Relaxed point defects in YSb3S6 (P21/m)

Each is one defect in a periodic cell, named by the atoms that it adds and removes. Nearby atoms may have rearranged, and its site needn't be the most stable one. Unless it was free, the lattice is the bulk crystal's, which may come from another functional.

One S vacancy (S35Sb18Y6, charge +2), relaxed in r2SCAN+rVV10:
59
Lattice="11.2015 0 0.3389 0 11.4365 0 -2.093 0 11.366" pbc="T T T"
Y 2.016 0.948 0.34
Y 2.015 4.76 0.33
Y 2.011 8.575 0.335
S 4.138 2.863 0.515
S 4.119 6.665 0.511
S 4.139 10.468 0.519
S 10.481 4.765 1.531
S 10.479 8.569 1.533
S 10.489 0.949 1.596
Sb 6.056 0.951 2.029
Sb 6.118 4.755 2.077
Sb 6.119 8.581 2.074
S 1.874 2.868 2.434
S 1.873 6.667 2.415
S 1.87 10.47 2.435
S 7.666 2.827 2.638
S 7.696 6.666 2.64
S 7.664 10.511 2.638
Sb -0.413 2.88 3.327
Sb -0.418 10.446 3.332
Sb -0.372 6.662 3.404
Sb 2.824 0.949 4.734
Sb 2.945 4.743 4.78
Sb 2.945 8.593 4.779
S 0.348 0.944 5.023
S 0.414 4.764 5.051
S 0.415 8.562 5.051
S 6.11 4.75 5.386
S 6.12 8.586 5.37
S 3.06 2.828 6.394
S 3.088 6.668 6.428
S 3.062 10.503 6.394
S 8.798 2.799 6.609
S 8.811 10.552 6.602
S 8.74 6.671 6.66
Sb 6.136 6.674 6.916
Sb 6.436 3.031 7.191
Sb 6.447 10.312 7.165
Sb 9.608 4.8 8.281
Sb 9.606 8.547 8.289
Sb 9.6 0.958 8.453
S 1.388 0.949 9.081
S 7.199 4.634 9.085
S 1.347 4.776 9.083
S 1.342 8.56 9.087
S 7.192 8.719 9.075
S 7.275 0.945 9.301
Sb 2.95 2.868 9.595
Sb 2.944 6.67 9.597
Sb 2.947 10.469 9.597
S -1.589 6.673 10.002
S -1.404 2.869 10.123
S -1.403 10.468 10.121
S 4.929 0.952 11.146
S 4.977 4.753 11.173
S 4.977 8.586 11.171
Y 7.079 2.823 11.422
Y 7.076 10.51 11.423
Y 7.001 6.666 11.472

One S vacancy (S35Sb18Y6, charge -2), loosely relaxed in r2SCAN+rVV10:
59
Lattice="11.2015 0 0.3389 0 11.4365 0 -2.093 0 11.366" pbc="T T T"
Y 1.979 0.948 0.321
Y 1.996 8.572 0.332
Y 2.014 4.771 0.373
S 4.135 2.835 0.585
S 4.155 6.672 0.563
S 4.147 10.476 0.578
S 10.483 0.977 1.616
S 10.513 8.553 1.585
S 10.503 4.773 1.658
Sb 6.071 0.897 2.071
Sb 6.169 8.53 2.143
Sb 6.166 4.74 2.157
S 1.861 2.861 2.483
S 1.94 6.713 2.5
S 1.898 10.524 2.479
S 7.781 6.64 2.607
S 7.731 10.48 2.61
S 7.69 2.797 2.676
Sb -0.452 2.865 3.354
Sb -0.324 6.762 3.465
Sb -0.339 10.474 3.585
Sb 2.95 1.057 4.586
Sb 2.926 4.757 4.81
Sb 3.261 8.507 4.762
S 0.337 0.97 5.109
S 0.378 4.794 5.069
S 5.867 8.205 5.114
S 0.527 8.639 5.147
S 5.949 4.559 5.378
Sb 5.857 0.101 5.542
S 3.565 10.712 6.327
S 2.909 2.851 6.403
S 2.963 6.674 6.443
S 8.656 6.632 6.645
S 8.766 10.433 6.649
S 8.51 2.735 6.656
Sb 6.119 6.557 6.895
Sb 5.981 2.604 7.049
Sb 9.442 0.857 8.178
Sb 9.422 8.618 8.248
Sb 9.451 4.719 8.414
S 1.443 0.926 9.124
S 1.426 4.765 9.13
S 1.439 8.59 9.115
S 7.25 0.91 9.316
S 7.209 4.748 9.334
S 7.203 8.573 9.294
Sb 3.007 2.846 9.692
Sb 3.01 6.679 9.669
Sb 3.057 10.484 9.701
S -1.34 2.905 10.185
S -1.333 6.597 10.155
S -1.336 10.464 10.15
S 4.986 0.945 11.155
S 4.977 4.734 11.238
S 4.99 8.565 11.21
Y 7.136 2.826 11.386
Y 7.139 6.675 11.376
Y 7.142 10.461 11.363

One S vacancy (S35Sb18Y6, charge -1, atomic moments summing to 0.5 μB), loosely relaxed in r2SCAN+rVV10:
59
Lattice="11.2015 0 0.3389 0 11.4365 0 -2.093 0 11.366" pbc="T T T"
Y 1.988 0.946 0.306
Y 2.011 8.58 0.326
Y 2.033 4.779 0.352
S 4.143 2.836 0.572
S 4.156 6.674 0.555
S 4.158 10.481 0.567
S 10.488 0.987 1.607
S 10.516 4.749 1.648
S 10.521 8.559 1.602
Sb 6.097 0.9 2.097
Sb 6.157 4.75 2.157
Sb 6.161 8.523 2.154
S 1.86 2.859 2.479
S 1.937 6.701 2.478
S 1.902 10.514 2.46
S 7.776 6.638 2.627
S 7.736 10.47 2.626
S 7.694 2.809 2.682
Sb -0.469 2.911 3.289
Sb -0.305 6.749 3.494
Sb -0.344 10.43 3.485
Sb 2.823 1.06 4.575
Sb 2.95 4.777 4.792
Sb 3.276 8.526 4.789
S 0.408 0.913 5.094
S 0.405 4.776 5.068
S 0.506 8.635 5.118
S 5.9 8.257 5.174
S 5.99 4.564 5.364
Sb 6.032 11.311 5.718
S 3.53 10.672 6.316
S 2.989 2.838 6.374
S 2.98 6.673 6.448
S 8.655 10.536 6.598
S 8.566 2.759 6.677
S 8.649 6.651 6.662
Sb 6.107 6.535 6.913
Sb 6.041 2.596 7.043
Sb 9.416 0.895 8.239
Sb 9.342 8.624 8.236
Sb 9.472 4.735 8.434
S 1.429 0.93 9.103
S 1.425 4.766 9.117
S 1.424 8.592 9.1
S 7.215 0.925 9.326
S 7.216 4.759 9.337
S 7.149 8.578 9.294
Sb 2.995 2.846 9.669
Sb 3.009 6.687 9.662
Sb 3.034 10.48 9.678
S -1.356 6.636 10.127
S -1.347 2.902 10.167
S -1.363 10.468 10.162
S 4.971 0.937 11.204
S 4.975 4.745 11.239
S 4.976 8.565 11.225
Y 7.116 2.836 11.386
Y 7.109 6.679 11.387
Y 7.125 10.461 11.379

One S vacancy (S35Sb18Y6, charge -3, atomic moments summing to 0.5 μB), relaxed in r2SCAN+rVV10:
59
Lattice="11.2015 0 0.3389 0 11.4365 0 -2.093 0 11.366" pbc="T T T"
Y 1.951 0.911 0.336
Y 1.954 4.737 0.38
Y 1.957 8.547 0.357
S 4.111 2.8 0.554
S 4.119 6.637 0.57
S 4.115 10.44 0.561
S 10.452 0.951 1.575
S 10.425 4.693 1.615
S 10.457 8.542 1.573
Sb 6.043 0.851 2.043
Sb 6.12 4.698 2.128
Sb 6.134 8.503 2.16
S 1.832 6.655 2.424
S 1.852 2.824 2.461
S 1.894 10.479 2.457
S 7.727 6.598 2.612
S 7.724 10.445 2.565
S 7.64 2.749 2.666
Sb -0.442 2.81 3.349
Sb -0.39 6.744 3.449
Sb -0.312 10.445 3.6
Sb 3.074 1.065 4.761
Sb 2.914 4.811 4.765
Sb 3.405 8.437 4.865
S 0.369 4.771 5.036
S 0.335 0.946 5.131
S 0.458 8.542 5.088
S 5.965 8.383 5.244
S 6.01 4.691 5.3
Sb 6.02 0.441 5.438
S 2.944 2.956 6.401
S 2.998 6.601 6.466
S 3.979 11.125 6.613
S 8.563 2.813 6.68
S 8.671 6.639 6.655
S 8.736 10.416 6.665
Sb 6.163 6.63 6.913
Sb 6.003 2.825 7.003
Sb 9.412 0.848 8.177
Sb 9.427 8.62 8.258
Sb 9.487 4.711 8.439
S 1.42 0.886 9.11
S 1.405 4.734 9.135
S 1.429 8.552 9.102
S 7.207 0.901 9.279
S 7.23 4.759 9.338
S 7.191 8.541 9.291
Sb 2.987 2.805 9.659
Sb 2.987 6.647 9.68
Sb 3.045 10.451 9.696
S -1.363 10.444 10.142
S -1.354 2.868 10.154
S -1.354 6.595 10.177
S 4.958 0.919 11.136
S 4.953 4.699 11.217
S 4.953 8.519 11.221
Y 7.118 10.441 11.342
Y 7.124 2.803 11.357
Y 7.126 6.64 11.392

One Y vacancy (S36Sb18Y5, charge -3), relaxed in r2SCAN+rVV10:
59
Lattice="11.2015 0 0.3389 0 11.4365 0 -2.093 0 11.366" pbc="T T T"
Y 2.038 4.683 0.345
Y 2.034 8.669 0.343
S 4.093 6.673 0.484
S 4.277 2.92 0.563
S 4.28 10.42 0.569
S 10.408 0.958 1.634
S 10.521 4.721 1.553
S 10.517 8.63 1.556
Sb 5.986 0.958 1.98
Sb 6.086 4.762 2.03
Sb 6.085 8.592 2.029
S 1.853 6.678 2.407
S 1.916 2.921 2.569
S 7.641 2.852 2.552
S 7.739 6.675 2.581
S 1.914 10.43 2.57
S 7.641 10.499 2.552
Sb -0.399 2.855 3.306
Sb -0.401 10.488 3.306
Sb -0.394 6.669 3.423
Sb 2.855 0.957 4.645
Sb 2.862 4.761 4.731
Sb 2.855 8.586 4.731
S 0.373 0.955 5.023
S 0.354 4.819 5.093
S 0.349 8.523 5.095
S 6.128 0.965 5.259
S 6.063 4.736 5.265
S 6.059 8.625 5.262
S 3.007 2.862 6.345
S 3.001 10.488 6.344
S 3.04 6.672 6.455
S 8.687 6.686 6.62
S 8.748 2.853 6.716
S 8.745 10.508 6.716
Sb 6.243 2.861 6.915
Sb 6.237 6.68 6.914
Sb 6.239 10.5 6.911
Sb 9.498 4.723 8.421
Sb 9.491 8.632 8.415
Sb 9.62 0.961 8.587
S 1.588 0.956 8.976
S 1.367 4.729 9.099
S 1.366 8.623 9.098
S 7.185 4.802 9.246
S 7.181 8.552 9.247
S 7.254 0.959 9.301
Sb 2.911 6.676 9.55
Sb 3.044 2.869 9.648
Sb 3.043 10.483 9.651
S -1.434 2.919 10.061
S -1.434 10.442 10.063
S -1.372 6.676 10.189
S 4.933 0.961 11.12
S 5.016 4.816 11.172
S 5.016 8.538 11.172
Y 7.086 2.855 11.38
Y 7.109 6.676 11.405
Y 7.083 10.5 11.38

One Sb vacancy (S36Sb17Y6, charge -3), loosely relaxed in r2SCAN+rVV10:
59
Lattice="11.2015 0 0.3389 0 11.4365 0 -2.093 0 11.366" pbc="T T T"
Y 1.979 0.953 0.357
Y 1.968 4.755 0.362
Y 1.968 8.595 0.365
S 4.133 2.852 0.493
S 4.134 6.668 0.522
S 4.132 10.481 0.492
S 10.453 0.953 1.568
S 10.441 4.81 1.569
S 10.439 8.533 1.573
Sb 6.061 0.955 2.021
Sb 6.094 4.751 2.042
Sb 6.095 8.593 2.037
S 1.898 2.841 2.418
S 1.899 6.673 2.428
S 1.899 10.506 2.423
S 7.678 2.853 2.581
S 7.672 6.671 2.588
S 7.679 10.491 2.578
Sb -0.365 6.671 3.312
Sb -0.302 2.752 3.523
Sb -0.3 10.587 3.525
Sb 2.998 4.697 4.846
Sb 3.004 8.66 4.863
S 0.429 0.953 5.086
S 0.461 4.734 5.088
S 0.462 8.609 5.087
S 6.113 0.957 5.243
S 6.158 4.767 5.264
S 6.164 8.581 5.267
S 3.111 6.672 6.413
S 3.257 2.947 6.49
S 3.267 10.4 6.512
S 8.682 2.879 6.646
S 8.69 10.461 6.649
S 8.747 6.667 6.652
Sb 5.91 2.842 6.864
Sb 6.246 6.673 6.931
Sb 5.946 10.511 6.871
Sb 9.428 0.953 8.153
Sb 9.486 4.69 8.331
Sb 9.497 8.63 8.347
S 1.358 0.949 9.069
S 1.361 4.765 9.113
S 1.361 8.562 9.113
S 7.218 0.949 9.271
S 7.211 4.768 9.256
S 7.213 8.571 9.253
Sb 2.959 2.856 9.544
Sb 2.956 10.475 9.537
Sb 2.963 6.665 9.613
S -1.384 2.885 10.139
S -1.355 6.674 10.129
S -1.385 10.455 10.134
S 4.975 0.955 11.148
S 4.957 4.765 11.149
S 4.958 8.578 11.144
Y 7.112 2.856 11.377
Y 7.121 6.67 11.357
Y 7.111 10.483 11.378

One interstitial S atom (S37Sb18Y6, charge -2), relaxed in r2SCAN+rVV10:
61
Lattice="11.2015 0 0.3389 0 11.4365 0 -2.093 0 11.366" pbc="T T T"
Y 2.061 0.949 0.349
Y 2.066 8.583 0.348
Y 2.09 4.765 0.37
S 4.2 2.85 0.581
S 4.199 6.677 0.577
S 4.249 10.479 0.595
S 10.558 0.966 1.569
S 10.592 4.767 1.563
S 10.561 8.56 1.565
Sb 6.224 0.956 2.065
Sb 6.262 4.768 2.104
Sb 6.215 8.579 2.063
S 1.956 2.857 2.457
S 1.96 6.678 2.458
S 1.913 10.486 2.495
S 7.843 10.484 2.503
S 7.859 2.896 2.586
S 7.857 6.646 2.582
Sb -0.328 6.683 3.344
Sb -0.324 2.845 3.363
Sb -0.35 10.49 3.463
S 4.891 10.477 3.942
Sb 3.048 0.952 4.799
Sb 3.011 8.571 4.811
Sb 2.95 4.759 4.971
S 0.378 0.958 5.066
S 0.4 4.764 5.063
S 0.368 8.573 5.069
S 5.953 1.434 5.259
S 5.969 8.096 5.275
S 6.07 4.769 5.459
Sb 5.907 10.474 6.269
S 2.872 10.485 6.492
S 8.655 10.486 6.49
S 2.958 2.889 6.59
S 2.963 6.631 6.588
S 8.7 2.884 6.717
S 8.707 6.642 6.726
Sb 6.169 2.946 7.129
Sb 6.18 6.582 7.146
Sb 9.46 0.905 8.186
Sb 9.472 8.631 8.197
Sb 9.65 4.765 8.45
S 1.456 8.596 9.149
S 1.455 0.934 9.152
S 7.262 0.914 9.243
S 1.439 4.765 9.184
S 7.267 8.612 9.241
S 7.376 4.761 9.357
Sb 3.032 2.848 9.667
Sb 3.031 6.68 9.666
Sb 3.071 10.483 9.671
S -1.281 2.852 10.118
S -1.285 6.678 10.113
S -1.287 10.481 10.156
S 5.059 0.967 11.125
S 5.059 8.569 11.125
S 5.042 4.767 11.172
Y 7.196 10.481 11.336
Y 7.189 2.838 11.375
Y 7.188 6.684 11.375

One interstitial Y atom (S36Sb18Y7, charge +3), loosely relaxed in r2SCAN+rVV10:
61
Lattice="11.2015 0 0.3389 0 11.4365 0 -2.093 0 11.366" pbc="T T T"
Y 2.019 0.925 0.305
Y 2.083 4.765 0.291
Y 2.021 8.602 0.297
S 4.118 6.695 0.449
S 4.119 2.832 0.452
S 4.168 10.479 0.574
S 10.493 0.931 1.528
S 10.496 8.597 1.521
S 10.542 4.766 1.592
Sb 6.117 0.959 2.096
Sb 6.102 4.768 2.055
Sb 6.118 8.577 2.096
S 1.898 6.708 2.45
S 1.875 10.483 2.42
S 1.896 2.826 2.455
S 7.714 2.89 2.559
S 7.716 6.646 2.558
S 7.706 10.486 2.591
Sb -0.459 10.49 3.194
Sb -0.417 2.947 3.281
Sb -0.419 6.612 3.273
Sb 2.901 0.973 4.705
Sb 2.912 4.761 4.691
Sb 2.901 8.555 4.703
S 0.359 4.772 4.992
S 0.397 0.893 5.07
S 0.403 8.623 5.076
S 6.036 0.956 5.242
S 6.042 4.769 5.223
S 6.043 8.583 5.244
S 3.031 2.874 6.363
S 3.043 6.651 6.362
S 3.047 10.483 6.428
S 8.646 2.894 6.618
S 8.645 6.639 6.614
S 8.813 10.492 6.588
Sb 6.062 2.873 6.873
Sb 6.054 6.664 6.874
Sb 6.303 10.488 6.877
Y 0.385 10.487 7.224
Sb 9.432 4.771 8.294
Sb 9.368 1.184 8.367
Sb 9.361 8.351 8.358
S 1.374 4.763 9.037
S 1.447 0.887 9.089
S 1.447 8.643 9.083
S 7.138 0.96 9.242
S 7.133 8.573 9.236
S 7.175 4.765 9.257
Sb 3.004 2.912 9.571
Sb 3.004 6.611 9.567
Sb 3.168 10.479 9.766
S -1.288 10.485 9.994
S -1.443 2.856 10.112
S -1.44 6.678 10.105
S 4.89 4.769 11.113
S 4.931 0.955 11.165
S 4.929 8.583 11.165
Y 7.02 2.862 11.345
Y 7.02 6.671 11.342
Y 7.094 10.484 11.337

One interstitial Sb atom (S36Sb19Y6, charge +5), loosely relaxed in r2SCAN+rVV10:
61
Lattice="11.2015 0 0.3389 0 11.4365 0 -2.093 0 11.366" pbc="T T T"
Y 2.031 0.958 0.342
Y 2.05 8.567 0.328
Y 2.014 4.765 0.396
S 4.12 10.484 0.439
S 4.134 2.88 0.45
S 4.15 6.641 0.453
S 10.446 0.895 1.624
S 10.429 4.769 1.61
S 10.453 8.632 1.575
Sb 5.764 1.126 1.85
Sb 5.779 8.392 1.85
Sb 6.082 4.767 2.091
S 7.347 10.473 2.223
S 1.9 6.692 2.437
S 2.042 10.479 2.384
S 1.888 2.84 2.453
S 7.561 2.799 2.611
S 7.579 6.732 2.598
Sb -0.208 10.477 3.24
Sb -0.381 2.879 3.38
Sb -0.361 6.644 3.369
Sb 8.042 10.559 4.601
Sb 2.971 4.757 4.734
Sb 2.893 0.94 4.758
Sb 2.9 8.566 4.752
S 0.373 0.889 5.017
S 0.427 4.784 5.047
S 0.384 8.622 5.027
S 6.237 4.749 5.325
S 6.353 8.814 5.346
S 6.251 0.746 5.368
S 3.083 2.846 6.375
S 3.128 6.674 6.372
S 3.092 10.466 6.412
S 8.91 2.827 6.688
S 8.946 6.649 6.687
Sb 6.438 2.925 6.989
Sb 6.479 6.584 6.986
S 8.687 10.517 7.139
Sb 6.119 10.462 7.344
Sb 9.557 4.756 8.397
Sb 9.578 1.055 8.616
Sb 9.613 8.489 8.598
S 1.33 0.979 9.053
S 1.292 4.778 9.106
S 7.148 4.78 9.086
S 1.355 8.545 9.05
S 7.2 1.029 9.326
S 7.218 8.505 9.295
Sb 2.947 2.883 9.493
Sb 2.968 6.65 9.497
Sb 2.928 10.489 9.504
S -1.504 6.641 10.217
S -1.442 10.475 10.191
S -1.534 2.894 10.259
S 4.835 0.984 11.073
S 4.85 8.555 11.068
S 4.916 4.767 11.172
Y 7.016 10.488 11.327
Y 6.943 6.681 11.447
Y 6.92 2.854 11.477

One interstitial Sb atom (S36Sb19Y6, charge +3), relaxed in r2SCAN+rVV10:
61
Lattice="11.2015 0 0.3389 0 11.4365 0 -2.093 0 11.366" pbc="T T T"
Y 1.986 0.926 0.296
Y 2.079 4.764 0.269
Y 1.99 8.602 0.308
S 4.102 2.823 0.432
S 4.109 6.705 0.45
S 4.148 10.487 0.571
S 10.471 0.942 1.566
S 10.546 4.762 1.648
S 10.467 8.597 1.578
Sb 6.098 0.972 2.114
Sb 6.1 4.767 2.075
Sb 6.095 8.575 2.113
S 1.852 10.49 2.418
S 1.891 2.812 2.48
S 1.874 6.719 2.478
S 7.713 2.888 2.579
S 7.703 6.65 2.577
S 7.67 10.491 2.615
Sb -0.494 10.477 3.158
Sb -0.445 2.961 3.272
Sb -0.451 6.578 3.301
Sb 2.929 1.058 4.601
Sb 2.941 8.466 4.582
Sb 2.932 4.769 4.699
S 0.358 4.767 4.996
S 0.443 0.9 5.091
S 0.455 8.62 5.056
S 6.048 4.769 5.232
S 6.023 0.947 5.264
S 6.031 8.595 5.256
S 3.037 2.878 6.333
S 3.036 6.662 6.329
S 3.138 10.467 6.339
S 8.663 2.868 6.646
S 8.666 6.674 6.646
S 8.741 10.483 6.667
Sb 6.115 2.875 6.893
Sb 6.119 6.666 6.886
Sb 6.278 10.486 6.916
Sb 0.742 10.48 6.956
Sb 9.427 4.765 8.296
Sb 9.399 1.04 8.399
Sb 9.407 8.494 8.409
S 1.459 0.874 9.039
S 1.378 4.777 9.023
S 1.471 8.651 9.062
S 7.126 0.959 9.259
S 7.17 4.767 9.267
S 7.132 8.571 9.265
Sb 2.996 2.915 9.555
Sb 3.01 6.626 9.571
Sb 3.175 10.485 9.78
S -1.43 10.483 10.113
S -1.442 2.862 10.16
S -1.458 6.672 10.177
S 4.901 4.767 11.141
S 4.911 0.963 11.187
S 4.908 8.583 11.186
Y 7.017 2.855 11.34
Y 7.004 6.682 11.343
Y 7.043 10.487 11.354

S in place of one Y atom (S37Sb18Y5, charge +1), loosely relaxed in r2SCAN+rVV10:
60
Lattice="11.2015 0 0.3389 0 11.4365 0 -2.093 0 11.366" pbc="T T T"
S 1.107 0.954 0.06
Y 2.134 4.74 0.417
Y 2.128 8.614 0.418
S 4.312 2.946 0.638
S 4.186 6.676 0.569
S 4.303 10.398 0.641
S 10.489 0.954 1.532
S 10.579 4.76 1.573
S 10.576 8.589 1.585
Sb 6.054 0.954 2.029
Sb 6.161 4.736 2.001
Sb 6.158 8.609 2.011
S 1.897 6.677 2.455
S 7.746 2.822 2.556
S 1.95 2.892 2.609
S 7.808 6.674 2.552
S 1.95 10.451 2.625
S 7.746 10.525 2.557
Sb -0.496 6.67 3.119
Sb -0.275 2.933 3.587
Sb -0.28 10.407 3.594
Sb 2.991 0.956 4.693
Sb 2.903 4.735 4.694
Sb 2.893 8.616 4.69
S 0.419 4.808 5.135
S 0.412 8.526 5.142
S 0.485 0.957 5.18
S 6.088 0.963 5.276
S 6.137 4.814 5.273
S 6.138 8.542 5.278
S 3.138 2.873 6.383
S 3.12 6.668 6.439
S 3.132 10.477 6.379
S 8.664 2.885 6.573
S 8.661 10.472 6.58
S 8.727 6.68 6.674
Sb 6.065 2.883 6.906
Sb 5.859 6.676 6.891
Sb 6.065 10.478 6.906
Sb 9.386 0.96 8.087
Sb 9.487 4.851 8.23
Sb 9.483 8.5 8.251
S 1.383 0.956 9.158
S 7.196 0.955 9.226
S 1.333 4.729 9.16
S 1.331 8.618 9.152
S 7.289 4.739 9.275
S 7.273 8.608 9.275
Sb 2.906 6.675 9.614
Sb 2.957 2.831 9.672
Sb 2.951 10.514 9.677
S -1.314 6.681 10.123
S -1.39 2.666 10.298
S -1.388 10.672 10.283
S 4.956 0.957 11.142
S 5.027 4.832 11.114
S 5.02 8.52 11.123
Y 7.149 6.674 11.349
Y 6.984 2.898 11.355
Y 6.978 10.45 11.354

S in place of one Y atom (S37Sb18Y5, charge -1), loosely relaxed in r2SCAN+rVV10:
60
Lattice="11.2015 0 0.3389 0 11.4365 0 -2.093 0 11.366" pbc="T T T"
S 1.168 0.454 0.204
Y 2.073 4.678 0.379
Y 2.075 8.647 0.403
S 4.321 2.921 0.614
S 4.155 6.656 0.55
S 4.29 10.396 0.619
S 10.527 0.877 1.468
S 10.547 4.722 1.576
S 10.553 8.606 1.597
Sb 6.067 0.95 2.002
Sb 6.151 4.716 1.993
Sb 6.13 8.587 2.007
S 1.88 6.661 2.434
S 7.765 2.801 2.512
S 7.73 10.497 2.529
S 1.941 2.83 2.567
S 7.78 6.666 2.553
S 2.012 10.307 2.823
Sb -0.456 6.647 3.22
Sb -0.283 2.904 3.508
Sb -0.305 10.388 3.575
Sb 2.93 0.954 4.721
Sb 2.914 4.758 4.801
Sb 2.867 8.561 4.771
S 0.366 4.775 5.089
S 0.433 0.947 5.168
S 0.323 8.455 5.174
S 5.97 8.636 5.216
S 6.052 1.006 5.255
S 6.116 4.796 5.27
S 3.06 2.867 6.414
S 3.062 10.463 6.413
S 3.029 6.585 6.532
S 8.634 6.8 6.494
S 8.636 10.554 6.543
S 8.735 2.897 6.658
Sb 6.217 2.906 6.937
Sb 6.124 6.72 6.9
Sb 6.054 10.517 6.861
Sb 9.385 8.599 8.001
Sb 9.489 1.066 8.27
Sb 9.602 4.848 8.575
S 1.46 0.935 9.081
S 1.367 4.726 9.149
S 1.325 8.596 9.143
S 7.226 0.965 9.234
S 7.207 4.873 9.185
S 7.233 8.598 9.21
Sb 2.918 6.673 9.592
Sb 2.996 2.815 9.661
Sb 2.969 10.473 9.66
S -1.425 3.013 9.948
S -1.339 6.651 10.198
S -1.442 10.471 10.155
S 4.976 0.958 11.118
S 5.044 4.816 11.129
S 5.022 8.512 11.125
Y 7.08 2.914 11.275
Y 6.99 10.434 11.323
Y 7.14 6.676 11.373

S in place of one Y atom (S37Sb18Y5, charge -3), relaxed in r2SCAN+rVV10:
60
Lattice="11.2015 0 0.3389 0 11.4365 0 -2.093 0 11.366" pbc="T T T"
Y 2.045 8.693 0.315
Y 2.066 4.676 0.357
S 4.106 6.69 0.505
S 4.29 2.91 0.558
S 4.478 10.393 0.702
S 10.559 4.725 1.56
S 10.536 8.675 1.558
S 10.357 0.951 1.661
Sb 5.988 1 2.035
Sb 6.136 4.805 2.085
Sb 6.105 8.605 2.063
S 1.862 6.693 2.41
S 1.938 2.904 2.573
S 7.673 2.889 2.604
S 7.796 6.674 2.622
S 7.64 10.517 2.616
S 2.004 10.371 2.75
Sb -0.368 2.892 3.327
Sb -0.375 10.514 3.301
Sb -0.384 6.677 3.415
Sb 2.848 0.998 4.706
Sb 2.819 8.62 4.708
Sb 2.882 4.804 4.766
S 0.359 0.984 5.061
S 0.356 4.834 5.097
S 0.327 8.5 5.128
S 6.046 0.981 5.307
S 6.054 4.769 5.294
S 5.999 8.62 5.267
S 2.992 2.922 6.389
S 3.003 10.482 6.369
S 3.057 6.64 6.51
S 8.614 6.681 6.572
S 8.646 10.487 6.613
S 8.693 2.845 6.697
Sb 6.12 6.696 6.924
Sb 6.098 10.493 6.917
Sb 6.192 2.882 6.977
Sb 9.436 8.495 8.152
Sb 9.451 0.919 8.356
Sb 9.539 4.686 8.554
S 1.863 1.004 8.796
S 1.378 4.748 9.128
S 1.371 8.683 9.136
S 7.145 0.995 9.245
S 7.208 8.572 9.241
S 7.185 4.802 9.257
Sb 2.893 6.713 9.557
Sb 3.131 2.942 9.674
Sb 3.111 10.496 9.707
S -1.753 10.406 9.947
S -1.411 2.904 10.028
S -1.358 6.646 10.156
S -0.224 11.208 11.008
S 4.937 1.027 11.173
S 5.056 4.836 11.224
S 5.049 8.498 11.21
Y 7.11 2.875 11.401
Y 7.145 6.686 11.42
Y 6.951 10.519 11.433

S in place of one Y atom (S37Sb18Y5, charge -5), loosely relaxed in r2SCAN+rVV10:
60
Lattice="11.2015 0 0.3389 0 11.4365 0 -2.093 0 11.366" pbc="T T T"
Y 2.047 4.76 0.32
Y 2.077 8.891 0.271
S 4.092 6.746 0.481
S 4.327 3.099 0.644
S 4.499 10.191 1.072
S 10.391 0.937 1.547
S 10.585 4.723 1.519
S 10.538 8.673 1.534
Sb 5.885 0.882 2.075
Sb 6.253 4.806 2.111
Sb 6.028 8.554 2.172
S 1.908 6.753 2.403
S 7.685 2.826 2.537
S 1.902 2.94 2.524
S 7.966 6.57 2.563
S 1.859 10.48 2.616
S 7.574 10.498 2.636
Sb -0.401 2.874 3.275
Sb -0.364 6.708 3.362
Sb -0.475 10.525 3.376
Sb 2.886 0.984 4.559
Sb 2.887 8.674 4.621
Sb 2.853 4.78 4.785
S 0.351 0.988 5.009
S 0.313 4.822 5.059
S 0.335 8.58 5.058
S 5.94 4.701 5.225
S 6.012 0.97 5.368
S 5.911 8.664 5.391
S 2.982 10.556 6.283
S 2.945 2.833 6.374
S 2.975 6.697 6.405
S 8.567 6.622 6.477
S 8.688 2.855 6.701
S 8.663 10.501 6.697
Sb 6.157 2.879 6.932
Sb 6.162 6.663 6.932
Sb 6.031 10.506 7.122
Sb 9.423 8.548 8.246
Sb 9.544 0.861 8.444
Sb 9.498 4.707 8.421
S 1.374 4.767 9.095
S 7.076 8.466 9.119
S 1.479 8.729 9.141
S 7.192 4.814 9.243
S 7.202 0.955 9.279
S 1.472 0.78 9.48
Sb 2.899 6.746 9.559
Sb 3.035 2.951 9.759
S -1.65 10.251 9.829
Sb 3.449 10.419 9.821
S -1.425 2.995 9.972
S -1.344 6.732 10.18
S 4.896 0.927 11.14
S 0.46 0.58 11.198
S 5.067 4.82 11.175
S 5.044 8.507 11.239
Y 7.108 2.866 11.368
Y 7.157 6.666 11.392
Y 7.043 10.479 11.372

S in place of one Y atom (S37Sb18Y5, charge -2, atomic moments summing to 0.7 μB), loosely relaxed in r2SCAN+rVV10:
60
Lattice="11.2015 0 0.3389 0 11.4365 0 -2.093 0 11.366" pbc="T T T"
Y 2.06 8.691 0.347
Y 2.056 4.681 0.366
S 4.117 6.68 0.527
S 4.284 2.908 0.611
S 4.462 10.356 0.676
S 10.559 8.673 1.539
S 10.403 0.951 1.634
S 10.551 4.724 1.556
Sb 6.038 0.971 2.046
Sb 6.129 4.781 2.047
Sb 6.136 8.574 2.053
S 1.877 6.689 2.429
S 1.932 2.914 2.592
S 7.69 2.877 2.583
S 7.807 6.652 2.584
S 7.682 10.492 2.597
S 2.014 10.372 2.738
Sb -0.374 2.898 3.342
Sb -0.363 10.514 3.3
Sb -0.382 6.688 3.402
Sb 2.855 0.988 4.707
Sb 2.855 4.772 4.773
Sb 2.84 8.598 4.765
S 0.359 0.978 5.055
S 0.336 4.836 5.099
S 0.328 8.513 5.122
S 6.038 1 5.299
S 6.05 4.794 5.286
S 5.981 8.626 5.254
S 2.987 2.89 6.405
S 3.008 10.497 6.393
S 3.041 6.645 6.519
S 8.607 6.703 6.536
S 8.641 10.505 6.581
S 8.68 2.885 6.663
Sb 6.091 6.709 6.913
Sb 6.091 10.509 6.907
Sb 6.172 2.904 6.967
Sb 9.432 8.481 8.059
Sb 9.452 0.987 8.273
Sb 9.558 4.711 8.562
S 1.607 0.921 9.001
S 1.385 4.726 9.146
S 1.374 8.667 9.147
S 7.174 0.99 9.23
S 7.199 4.823 9.243
S 7.26 8.605 9.24
Sb 2.915 6.687 9.595
Sb 3.052 2.858 9.706
Sb 3.089 10.476 9.689
S -1.598 10.45 9.944
S -1.407 2.92 10.009
S -1.336 6.652 10.155
S 4.955 0.995 11.168
S 5.029 4.819 11.174
S 5.061 8.51 11.178
S -0.335 11.365 11.216
Y 7.108 2.881 11.373
Y 7.157 6.682 11.398
Y 7 10.512 11.408
